Relaxed structures from a DFT study of an O vacancy in amorphous Ga-Zn oxide (Ga:Zn = 1:1)

They can include metastable forms and reference structures, such as a clean host or a free molecule. Learned potentials proposed many of the starting structures, and made any amorphous part.

A periodic cell (Ga36O89Zn36), relaxed in r2SCAN:
161
Lattice="12.6629 0 0 0 12.6629 0 0 0 12.6629" pbc="T T T"
O 12.041 12.058 0.045
Ga 1.28 5.212 0.127
Zn 4.109 6.524 0.058
O 0.928 7.013 0.159
Ga 0.579 10.664 0.271
O 6.548 1.566 0.383
Ga 3.625 9.898 0.367
O 2.329 11.188 0.408
Zn 7.656 12.486 0.375
Zn 2.349 0.476 0.457
O 9.276 0.878 0.458
O 3.559 1.985 0.534
Ga 10.889 0.409 1.144
Ga 12.274 7.911 1.06
O 11.921 1.952 1.242
O 7.98 3.758 1.281
O 8.834 6.379 1.38
O 0.43 4.183 1.45
Ga 6.959 6.382 1.482
Ga 7.686 9.526 1.528
Ga 9.535 4.607 1.611
O 0.387 9.498 1.677
O 7.094 11.238 1.715
O 4.137 6.522 2.069
O 6.537 8.156 2.06
O 3.738 9.357 2.105
O 1.451 0.611 2.205
Zn 6.851 2.55 2.202
Ga 3.811 2.239 2.336
O 11.588 6.931 2.406
Ga 0.669 2.359 2.463
O 5.141 3.444 2.49
O 9.308 9.227 2.473
O 10.499 12.225 2.723
Ga 4.846 8.078 2.808
O 4.312 0.515 2.911
Zn 1.879 9.379 2.943
O 10.554 4.248 3.045
Zn 12.281 5.205 2.998
Zn 9.803 7.356 2.977
O 2.359 3.048 3.077
Ga 4.635 5.08 3.132
O 6.453 5.635 3.113
Zn 6.069 12.226 3.098
O 7.298 1.161 3.539
Ga 10.147 10.536 3.459
Ga 2.622 12.628 3.474
Zn 9.102 0.427 3.855
O 2.528 10.865 4.03
O 12.625 2.5 4.203
O 8.906 6.449 4.366
O 1.399 8.134 4.361
Ga 7.575 5.27 4.542
O 5.954 10.961 4.54
O 4.809 8.26 4.647
O 11.506 10.027 4.584
O 8.891 11.275 4.618
Zn 10.161 3.283 4.684
O 8.109 3.535 4.737
O 3.728 5.274 4.697
O 0.662 5.267 4.778
Zn 1.648 3.464 4.862
Zn 4.25 10.235 4.917
Zn 2.312 6.557 5.052
Ga 12.477 8.555 5.141
O 2.306 0.643 5.153
Ga 6.993 2.127 5.187
Zn 12.315 1.034 5.307
O 10.238 1.332 5.311
O 11.209 7.258 5.404
O 5.292 2.609 5.508
Ga 7.475 10.544 5.5
O 7.702 8.694 5.798
Zn 1.835 11.474 5.84
Zn 9.272 7.466 5.945
Ga 6.118 7.702 5.858
Zn 3.842 1.413 6.003
Ga 11.994 5.682 5.99
O 6.579 5.91 5.989
Zn 4.445 4.277 6.2
O 10.796 4.318 6.241
O 7.624 0.916 6.449
O 0.109 12.172 6.355
O 2.685 3.158 6.472
Zn 11.391 10.747 6.459
O 3.248 10.372 6.632
Ga 9.427 0.638 6.855
O 2.554 6.984 6.988
O 12.566 9.169 6.965
O 4.599 0.081 7.165
O 7.172 11.048 7.235
O 9.999 11.622 7.349
O 5.424 8.11 7.546
Zn 3.395 8.615 7.477
Ga 6.356 0.02 7.695
O 9.257 6.561 7.729
O 8.342 3.81 7.848
Ga 9.876 4.766 7.757
Zn 6.987 5.109 7.797
O 12.205 6.127 7.783
O 5.104 4.49 7.997
O 0.302 2.077 8.103
Ga 1.856 3.028 8.088
Zn 0.615 0.1 8.152
Ga 3.795 11.274 8.22
Ga 12.332 7.913 8.283
Zn 6.603 9.578 8.356
O 9.728 1.301 8.61
Ga 2.213 6.333 8.642
Zn 5.152 6.52 8.781
O 2.402 12.336 8.843
O 6.483 1.397 8.969
Zn 5.16 2.784 8.966
O 1.624 4.622 8.957
Zn 8.135 2.355 9.128
O 5.498 11.231 9.097
Zn 11.359 2.242 9.209
O 3.411 9.546 9.2
Zn 10.24 11.916 9.238
Ga 9.233 7.516 9.305
O 3.164 2.506 9.354
O 10.732 4.278 9.398
O 10.926 8.397 9.403
Zn 12.536 5.117 9.648
O 6.847 6.066 9.634
O 0.942 7.367 9.56
O 7.932 8.787 9.593
O 12.098 12.344 9.58
O 3.605 6.268 9.832
Ga 2.853 0.858 10.148
Zn 3.35 4.38 10.539
Ga 4.531 8.892 10.536
O 10.075 10.763 10.749
O 9.35 6.448 10.836
Ga 5.612 11.806 10.839
O 5.168 3.461 10.948
O 8.207 3.505 10.86
Ga 9.668 4.649 10.911
Zn 6.611 7.71 10.909
O 4.467 0.578 11.041
Ga 11.3 9.441 10.952
Zn 8.275 10.192 11.027
Zn 6.592 4.779 11.091
Ga 12.438 0.421 11.183
O 11.49 2.002 11.163
O 7.363 11.865 11.232
Zn 1.534 8.102 11.251
O 0.418 9.748 11.326
O 1.536 0.894 11.405
O 0.233 4.454 11.452
O 4.854 10.414 11.787
O 3.344 8.307 12.011
Ga 5.039 2.03 12.121
O 3.015 4.998 12.34
O 7.926 8.863 12.446
Zn 8.368 2.446 12.503
Ga 11.932 3.248 12.527
O 6.159 6.193 12.483
Zn 9.339 7.498 12.503
O 10.989 8.429 12.487
O 10.36 4.281 12.603

A periodic cell (Ga36O89Zn36), relaxed in HSE06:
161
Lattice="12.6629 0 0 0 12.6629 0 0 0 12.6629" pbc="T T T"
O 12.047 12.058 0.048
Ga 1.275 5.21 0.13
Zn 4.109 6.524 0.063
O 0.921 7.007 0.159
Ga 0.575 10.66 0.272
O 9.288 0.861 0.438
O 6.551 1.569 0.377
Ga 3.615 9.889 0.364
O 2.323 11.177 0.41
Zn 7.654 12.486 0.369
Zn 2.362 0.467 0.45
O 3.574 1.977 0.524
Ga 10.891 0.406 1.143
Ga 12.273 7.908 1.058
O 11.925 1.946 1.244
O 8.003 3.733 1.292
O 0.43 4.176 1.447
O 8.828 6.369 1.379
Ga 6.957 6.396 1.482
Ga 7.694 9.53 1.534
Ga 9.537 4.606 1.613
O 0.388 9.49 1.67
O 7.102 11.238 1.716
O 4.155 6.525 2.071
O 6.542 8.162 2.064
O 3.734 9.343 2.096
O 1.467 0.611 2.197
Zn 6.838 2.555 2.197
Ga 3.807 2.241 2.322
O 11.585 6.926 2.397
Ga 0.673 2.345 2.463
O 5.131 3.447 2.493
O 9.31 9.233 2.481
O 10.494 12.223 2.72
Ga 4.852 8.083 2.805
O 4.315 0.518 2.891
Zn 1.874 9.374 2.949
Zn 12.277 5.199 2.994
Zn 9.803 7.355 2.972
O 2.357 3.042 3.065
O 10.546 4.25 3.05
Ga 4.639 5.084 3.133
O 6.457 5.627 3.103
Zn 6.076 12.228 3.1
O 7.303 1.172 3.544
Ga 10.146 10.54 3.463
Ga 2.635 12.627 3.461
Zn 9.101 0.422 3.864
O 2.538 10.868 4.017
O 12.643 2.481 4.198
O 8.898 6.462 4.366
O 1.384 8.135 4.368
Ga 7.57 5.285 4.539
O 4.829 8.273 4.638
O 11.502 10.027 4.584
O 5.958 10.981 4.556
O 8.889 11.272 4.62
Zn 10.131 3.307 4.7
O 8.092 3.55 4.75
O 3.732 5.282 4.693
O 0.654 5.262 4.785
Zn 1.645 3.453 4.854
Zn 4.256 10.24 4.916
O 2.332 0.636 5.136
Zn 2.297 6.55 5.064
Ga 12.466 8.556 5.148
Ga 6.994 2.128 5.187
Zn 12.282 1.031 5.308
O 10.227 1.341 5.318
O 11.206 7.259 5.404
O 5.296 2.602 5.505
Ga 7.475 10.554 5.511
O 7.697 8.708 5.812
Zn 1.848 11.485 5.823
Ga 6.12 7.714 5.862
Zn 3.852 1.404 6.001
Ga 11.989 5.688 5.991
O 6.591 5.931 5.987
Zn 9.262 7.463 5.952
Zn 4.434 4.259 6.191
O 10.792 4.33 6.25
O 7.627 0.922 6.449
O 0.123 12.178 6.355
O 2.676 3.148 6.472
Zn 11.405 10.758 6.458
O 3.254 10.381 6.63
Ga 9.424 0.641 6.862
O 2.548 6.992 6.996
O 12.55 9.161 6.969
O 4.604 0.083 7.177
O 7.177 11.06 7.244
O 10.011 11.633 7.346
O 5.419 8.113 7.543
Zn 3.394 8.625 7.475
Ga 6.358 0.026 7.695
O 9.268 6.566 7.739
Ga 9.884 4.776 7.769
Zn 6.989 5.103 7.787
O 12.203 6.133 7.777
O 8.355 3.822 7.86
O 5.111 4.486 7.98
O 0.307 2.076 8.113
Ga 1.855 3.027 8.089
Zn 0.616 0.102 8.159
Ga 3.794 11.277 8.22
Ga 12.325 7.91 8.285
Zn 6.606 9.578 8.355
O 9.731 1.305 8.609
Ga 2.198 6.327 8.636
Zn 5.139 6.509 8.769
O 2.411 12.347 8.837
O 1.606 4.622 8.936
O 6.489 1.406 8.956
Zn 5.156 2.787 8.967
Zn 8.142 2.361 9.128
O 5.49 11.223 9.097
Zn 11.362 2.236 9.219
O 3.4 9.555 9.196
Zn 10.251 11.917 9.238
Ga 9.235 7.515 9.313
O 3.158 2.512 9.357
O 10.734 4.285 9.406
O 10.928 8.385 9.414
O 6.832 6.059 9.625
O 0.935 7.361 9.556
O 7.935 8.782 9.593
O 12.099 12.358 9.59
Zn 12.537 5.119 9.657
O 3.593 6.253 9.814
Ga 2.859 0.862 10.144
Zn 3.357 4.384 10.548
Ga 4.514 8.904 10.531
O 10.075 10.747 10.736
O 9.338 6.441 10.837
Ga 5.603 11.794 10.836
O 5.171 3.459 10.95
O 8.216 3.507 10.868
Ga 9.672 4.647 10.918
Zn 6.604 7.701 10.887
O 4.475 0.579 11.028
Ga 11.295 9.432 10.958
Zn 8.276 10.185 11.033
Zn 6.597 4.78 11.091
Ga 12.448 0.423 11.193
O 11.511 2.005 11.171
O 7.346 11.847 11.238
Zn 1.522 8.097 11.252
O 0.407 9.742 11.335
O 1.548 0.879 11.4
O 0.23 4.455 11.461
O 4.833 10.416 11.785
O 3.337 8.307 12.006
Ga 5.048 2.024 12.112
O 3.006 5.005 12.343
Zn 8.378 2.439 12.51
Ga 11.936 3.249 12.537
O 6.161 6.191 12.489
Zn 9.335 7.494 12.504
O 10.99 8.418 12.487
O 7.938 8.869 12.461
O 10.363 4.278 12.607

A periodic cell (Ga36O89Zn36), relaxed in r2SCAN:
161
Lattice="12.6629 0 0 0 12.6629 0 0 0 12.6629" pbc="T T T"
Zn 4.186 6.568 0.039
Ga 1.301 5.229 0.075
O 12.018 12.062 0.051
O 0.963 7.021 0.232
Ga 0.571 10.689 0.311
O 6.54 1.542 0.391
Ga 3.634 9.941 0.436
Zn 7.661 12.463 0.391
Zn 2.335 0.493 0.468
O 9.264 0.878 0.478
O 3.511 2.033 0.535
O 2.319 11.205 0.498
Ga 12.283 7.916 1.103
Ga 10.884 0.423 1.162
O 11.909 1.976 1.229
O 7.985 3.763 1.28
O 0.468 4.194 1.405
O 8.849 6.37 1.392
Ga 6.98 6.335 1.501
Ga 7.706 9.496 1.527
Ga 9.554 4.598 1.604
O 0.363 9.512 1.704
O 7.084 11.199 1.71
O 4.149 6.49 2.029
O 6.545 8.125 2.024
O 3.751 9.329 2.126
O 1.422 0.62 2.199
Zn 6.852 2.556 2.208
Ga 3.81 2.242 2.349
Ga 0.668 2.369 2.442
O 5.133 3.466 2.416
O 11.564 6.905 2.401
O 9.322 9.205 2.482
O 10.498 12.215 2.736
Ga 4.864 8.036 2.794
O 4.305 0.496 2.852
Zn 1.872 9.357 2.947
O 10.569 4.225 3.033
Zn 12.293 5.193 3
Zn 9.796 7.329 3.026
O 2.356 3.055 3.079
Ga 4.624 5.07 3.146
O 6.443 5.632 3.142
Zn 6.075 12.208 3.104
Ga 2.614 12.619 3.439
O 7.295 1.146 3.521
Ga 10.136 10.523 3.488
Zn 9.085 0.407 3.854
O 2.509 10.862 3.989
O 12.606 2.49 4.17
O 1.372 8.095 4.314
O 8.913 6.39 4.399
Ga 7.54 5.261 4.603
O 4.808 8.255 4.608
O 11.493 10.012 4.611
O 5.955 10.989 4.579
O 8.865 11.261 4.631
Zn 10.122 3.316 4.693
O 8.078 3.518 4.748
O 3.724 5.287 4.712
O 0.635 5.235 4.782
Zn 1.604 3.431 4.866
Zn 4.248 10.224 4.864
O 2.308 0.637 5.115
Zn 2.274 6.54 5.106
Zn 12.24 1.01 5.227
Ga 6.968 2.096 5.175
Ga 12.486 8.54 5.151
O 10.2 1.343 5.293
O 5.247 2.58 5.334
O 11.22 7.243 5.42
Ga 7.464 10.515 5.55
O 7.701 8.662 5.747
Zn 1.784 11.484 5.79
Ga 6.092 7.702 5.861
Zn 3.834 1.409 5.965
Ga 11.988 5.661 6.025
O 6.531 5.902 6.03
Zn 9.272 7.456 5.956
Zn 4.436 4.215 6.174
O 10.757 4.317 6.268
O 0.074 12.206 6.328
O 7.603 0.908 6.466
O 2.657 3.127 6.45
O 3.24 10.436 6.549
Zn 11.405 10.728 6.495
Ga 9.424 0.654 6.855
O 2.229 7.119 7.001
O 12.623 9.178 6.957
O 4.628 0.16 7.19
O 7.147 10.972 7.304
O 9.994 11.633 7.34
O 5.318 8.215 7.441
Zn 3.322 8.66 7.381
O 9.323 6.59 7.737
Ga 6.382 12.621 7.709
Ga 9.822 4.777 7.779
O 12.255 6.09 7.808
O 8.264 3.867 7.904
Zn 6.779 5.082 7.881
O 5.054 4.184 7.964
Zn 0.561 0.221 8.1
O 0.302 2.201 8.148
Ga 1.896 3.082 8.095
Ga 3.736 11.356 8.129
Ga 12.633 7.859 8.247
Zn 6.549 9.475 8.486
O 9.743 1.341 8.59
Ga 2.651 6.398 8.696
O 2.35 12.423 8.747
Zn 5.165 2.578 8.965
O 1.89 4.692 9.018
O 6.549 1.243 9.079
Zn 8.124 2.361 9.119
Zn 4.964 6.837 9.059
O 3.111 9.712 9.08
O 5.371 11.21 9.122
Zn 11.34 2.338 9.221
Zn 10.261 11.919 9.22
Ga 9.471 7.582 9.265
O 3.133 2.437 9.379
O 10.745 4.342 9.411
O 11.183 8.339 9.414
O 8.153 8.803 9.548
Zn 0.032 5.197 9.593
O 6.635 5.997 9.634
O 1.142 7.249 9.607
O 12.107 12.37 9.554
O 5.622 8.432 10.086
Ga 2.805 0.797 10.155
Zn 3.26 4.125 10.53
Ga 4.147 9.334 10.498
O 10.146 10.753 10.731
O 9.255 6.49 10.824
Ga 5.656 11.892 10.795
O 8.205 3.517 10.875
Ga 9.658 4.684 10.9
Ga 11.389 9.451 10.928
O 4.435 0.586 11.049
O 5.131 3.396 10.954
Zn 7.049 7.531 11.002
Zn 8.337 10.174 10.986
Zn 6.531 4.711 11.07
Ga 12.4 0.42 11.177
O 11.471 2.012 11.164
O 7.384 11.816 11.248
Zn 1.492 8.07 11.312
O 1.508 0.852 11.42
O 0.282 4.437 11.4
O 0.489 9.776 11.358
O 4.76 10.565 11.8
O 3.353 8.379 11.986
O 3.006 5.194 12.08
Ga 5.017 2.004 12.16
O 7.994 8.845 12.44
Zn 8.357 2.439 12.499
Ga 11.941 3.269 12.501
O 6.201 6.185 12.48
O 11.063 8.414 12.457
O 10.388 4.337 12.587
Zn 9.434 7.489 12.553

A periodic cell (Ga36O89Zn36), relaxed in HSE06:
161
Lattice="12.6629 0 0 0 12.6629 0 0 0 12.6629" pbc="T T T"
Zn 4.18 6.558 0.044
Ga 1.293 5.228 0.075
O 12.025 12.063 0.052
O 0.956 7.016 0.228
Ga 0.565 10.683 0.31
O 6.544 1.543 0.384
Ga 3.618 9.927 0.428
Zn 7.659 12.462 0.381
Zn 2.348 0.481 0.462
O 9.276 0.858 0.452
O 3.528 2.02 0.525
O 2.311 11.191 0.496
Ga 12.282 7.912 1.099
Ga 10.885 0.418 1.159
O 11.913 1.968 1.232
O 8.008 3.734 1.289
O 0.465 4.187 1.398
O 8.841 6.359 1.392
Ga 6.976 6.352 1.502
Ga 7.711 9.499 1.531
Ga 9.554 4.595 1.606
O 0.363 9.505 1.697
O 7.093 11.199 1.709
O 4.163 6.492 2.032
O 6.546 8.133 2.029
O 3.743 9.313 2.112
O 1.44 0.618 2.192
Zn 6.84 2.556 2.202
Ga 3.807 2.242 2.335
Ga 0.671 2.353 2.442
O 5.124 3.466 2.424
O 11.562 6.9 2.391
O 9.321 9.209 2.486
O 10.491 12.212 2.731
O 4.308 0.5 2.839
Ga 4.865 8.041 2.791
O 10.562 4.228 3.039
Zn 12.288 5.188 2.995
Zn 9.797 7.327 3.021
Zn 1.865 9.356 2.952
O 2.354 3.05 3.062
Ga 4.627 5.072 3.146
O 6.446 5.625 3.132
Zn 6.082 12.208 3.105
Ga 2.629 12.618 3.429
O 7.299 1.155 3.526
Ga 10.133 10.525 3.489
Zn 9.085 0.401 3.865
O 2.521 10.865 3.978
O 12.625 2.474 4.166
O 1.357 8.099 4.321
O 8.902 6.405 4.398
Ga 7.534 5.275 4.599
O 4.824 8.265 4.601
O 11.488 10.011 4.61
O 5.96 11.001 4.588
O 8.864 11.257 4.632
Zn 10.096 3.337 4.706
O 3.723 5.288 4.704
O 8.064 3.534 4.757
O 0.626 5.233 4.786
Zn 1.609 3.43 4.854
Zn 4.255 10.227 4.869
O 2.332 0.632 5.1
Zn 2.261 6.536 5.109
Zn 12.217 1.013 5.233
Ga 6.972 2.101 5.175
Ga 12.474 8.539 5.158
O 10.194 1.35 5.3
O 5.255 2.575 5.342
O 11.216 7.241 5.42
Ga 7.464 10.524 5.557
O 7.696 8.675 5.76
Zn 1.799 11.496 5.776
Ga 6.093 7.714 5.864
Zn 3.843 1.403 5.965
Ga 11.983 5.665 6.024
O 6.539 5.921 6.026
Zn 9.263 7.453 5.964
Zn 4.426 4.204 6.169
O 10.753 4.327 6.275
O 0.089 12.213 6.329
O 7.609 0.916 6.463
O 2.649 3.123 6.451
Zn 11.417 10.741 6.489
O 3.243 10.442 6.55
Ga 9.423 0.658 6.861
O 2.241 7.117 6.999
O 12.603 9.166 6.962
O 4.631 0.157 7.195
O 7.151 10.988 7.309
O 10.006 11.645 7.339
O 5.318 8.224 7.439
Zn 3.321 8.665 7.382
O 9.332 6.594 7.746
Ga 6.383 12.633 7.702
Ga 9.827 4.784 7.788
O 12.255 6.091 7.802
O 8.271 3.882 7.915
Zn 6.779 5.082 7.877
O 5.056 4.19 7.957
Zn 0.569 0.222 8.109
Ga 1.899 3.084 8.097
Ga 3.737 11.355 8.129
O 0.311 2.202 8.156
Ga 12.609 7.856 8.253
Zn 6.548 9.479 8.483
O 9.748 1.348 8.586
Ga 2.633 6.402 8.693
O 2.361 12.427 8.748
Zn 5.161 2.589 8.967
O 1.887 4.691 9.017
O 6.552 1.258 9.058
Zn 8.133 2.367 9.116
Zn 4.965 6.844 9.065
O 3.107 9.715 9.079
O 5.362 11.202 9.122
Zn 11.348 2.332 9.231
Zn 10.273 11.923 9.22
Ga 9.46 7.576 9.276
O 3.131 2.44 9.381
O 10.746 4.343 9.415
O 11.17 8.331 9.424
Zn 0.034 5.2 9.596
O 6.632 5.997 9.637
O 1.125 7.249 9.601
O 8.147 8.796 9.555
O 12.108 12.39 9.564
O 5.616 8.44 10.091
Ga 2.814 0.8 10.152
Zn 3.264 4.133 10.53
Ga 4.139 9.333 10.492
O 10.145 10.74 10.719
O 9.255 6.481 10.827
Ga 5.643 11.873 10.794
O 8.215 3.517 10.881
Ga 9.664 4.68 10.905
Ga 11.381 9.441 10.933
O 4.446 0.587 11.036
O 5.132 3.399 10.958
Zn 7.037 7.532 11.001
Zn 8.34 10.167 10.993
Zn 6.539 4.71 11.07
Ga 12.413 0.425 11.187
O 11.495 2.018 11.174
Zn 1.483 8.065 11.308
O 7.365 11.796 11.251
O 1.522 0.836 11.416
O 0.271 4.444 11.407
O 0.474 9.768 11.364
O 4.734 10.565 11.795
O 3.345 8.377 11.975
Ga 5.027 1.998 12.148
O 2.997 5.189 12.088
Zn 8.368 2.432 12.504
Ga 11.945 3.272 12.513
O 6.201 6.186 12.487
O 11.059 8.407 12.459
O 7.997 8.842 12.451
O 10.388 4.331 12.592
Zn 9.43 7.482 12.554
